Relaxed surfaces of CeNSe2In (R-3m)

Miller indices refer to the conventional cell with roughly a = 4.0 Å, c = 49.0 Å. A slab's termination, or an adsorbate's site, needn't be the most stable one. Unless it was free, the lattice is the bulk crystal's, which may come from another functional.

A (0001) slab (2 Ce, 2 In, 2 N and 4 Se atoms), relaxed in r2SCAN:
10
Lattice="3.9543 0 0 -1.9772 3.4245 0 0 0 28.9271" pbc="T T F"
Se 0 0 7.79
In 1.977 1.142 9.13
Se 0 2.283 10.969
Ce 0 0 13.062
N 1.977 1.142 13.598
N 0 0 15.329
Ce 1.977 1.142 15.865
Se 0 2.283 17.958
In 0 0 19.798
Se 1.977 1.142 21.137
